Relaxed surfaces of MgSnZnO4 (P4122)

Miller indices refer to the conventional cell with roughly a = 6.1 Å, c = 8.5 Å. A slab's termination, or an adsorbate's site, needn't be the most stable one. Unless it was free, the lattice is the bulk crystal's, which may come from another functional.

A (210) slab (16 Mg, 64 O, 16 Sn and 16 Zn atoms), relaxed in r2SCAN:
112
Lattice="8.6218 0 0 0 13.6359 0 0 0 26.5987" pbc="T T F"
O 0.254 10.165 7.734
O 4.07 10.423 7.723
Zn 7.744 11.488 7.831
Mg 2.134 10.575 8.03
O 6.379 5.544 8.285
O 2.236 12.427 8.445
Mg 4.171 12.256 8.501
O 6.369 12.471 8.454
O 2.563 5.626 8.571
Sn 4.554 5.617 8.765
Zn 4.992 9.295 8.807
O 8.457 0.901 9.116
O 0.14 7.527 9.194
O 4.497 0.517 9.287
Sn 6.468 0.693 9.306
Sn 2.077 7.468 9.43
O 4.202 7.55 9.36
Mg 8.582 9.485 9.623
O 6.546 2.67 9.79
Zn 7.53 6.158 9.783
O 2.094 9.453 9.769
Zn 1.131 13.015 9.796
O 6.519 9.591 9.936
Sn 8.577 2.758 9.974
O 1.958 2.788 10.076
O 0.051 4.69 10.506
Mg 6.437 11.55 10.537
O 8.513 11.514 10.504
O 4.398 11.63 10.529
Mg 2.197 4.743 10.595
O 4.286 4.85 10.592
Zn 3.23 10.208 11.243
Sn 4.255 13.532 11.25
O 6.39 13.544 11.191
Zn 5.393 3.387 11.3
O 2.241 6.715 11.274
O 6.365 6.863 11.314
O 2.207 0.089 11.384
Mg 4.275 6.765 11.433
Sn 6.476 8.806 11.845
O 8.548 8.975 11.846
O 0.043 2.153 11.941
O 4.234 1.889 11.965
Sn 2.159 2.095 12.012
O 4.402 8.768 12.082
O 2.071 4.056 12.539
O 6.569 10.804 12.49
Sn 0.041 10.967 12.462
Mg 0.016 4.224 12.581
Zn 7.537 0.655 12.683
O 6.558 4.113 12.699
Zn 1.063 7.5 12.661
O 2.094 10.937 12.726
Mg 6.466 6.087 13.211
O 0.097 12.841 13.247
O 4.22 13.001 13.221
O 8.531 6.089 13.378
O 4.407 6.249 13.352
Mg 2.155 13.003 13.388
O 2.247 1.342 13.9
Zn 3.226 4.799 13.916
O 6.405 8.153 13.872
Zn 5.374 11.591 13.938
Mg 4.327 1.23 14.017
O 6.382 1.399 14.06
Sn 4.352 8.123 14.136
O 2.258 8.286 14.109
O 0.091 10.323 14.516
Sn 6.47 3.36 14.586
O 8.545 3.565 14.633
O 4.354 3.302 14.658
O 4.237 10.115 14.753
Sn 2.165 10.285 14.754
O 6.517 5.365 15.215
Mg 8.586 12.325 15.166
Zn 1.082 2.068 15.299
Sn 8.566 5.559 15.349
O 2.054 12.227 15.285
O 6.552 12.375 15.325
O 2.079 5.547 15.407
Zn 7.541 8.882 15.356
O 8.597 0.604 16.007
Mg 6.508 0.711 16.004
O 4.362 0.764 16.093
O 0.088 7.46 16.07
Mg 2.126 7.541 16.061
O 4.202 7.576 16.095
O 6.269 2.667 16.523
Sn 4.267 2.697 16.625
O 2.208 9.499 16.663
O 2.235 2.785 16.809
Zn 5.442 6.075 16.803
O 6.405 9.638 16.829
Zn 3.219 12.932 16.815
Mg 4.271 9.605 16.975
O 8.512 11.54 17.239
Sn 6.387 11.622 17.169
Sn 2.157 4.761 17.293
O 0.186 4.937 17.311
O 4.451 11.563 17.405
O 4.146 4.553 17.483
Zn 0.681 9.795 17.792
Sn 0.244 13.473 17.834
O 6.874 13.464 18.027
O 2.058 6.619 18.144
Mg 8.482 6.835 18.097
O 6.547 6.663 18.154
O 2.068 13.547 18.314
Mg 6.445 8.516 18.569
Zn 3.433 7.602 18.767
O 8.381 8.667 18.875
O 4.565 8.925 18.865
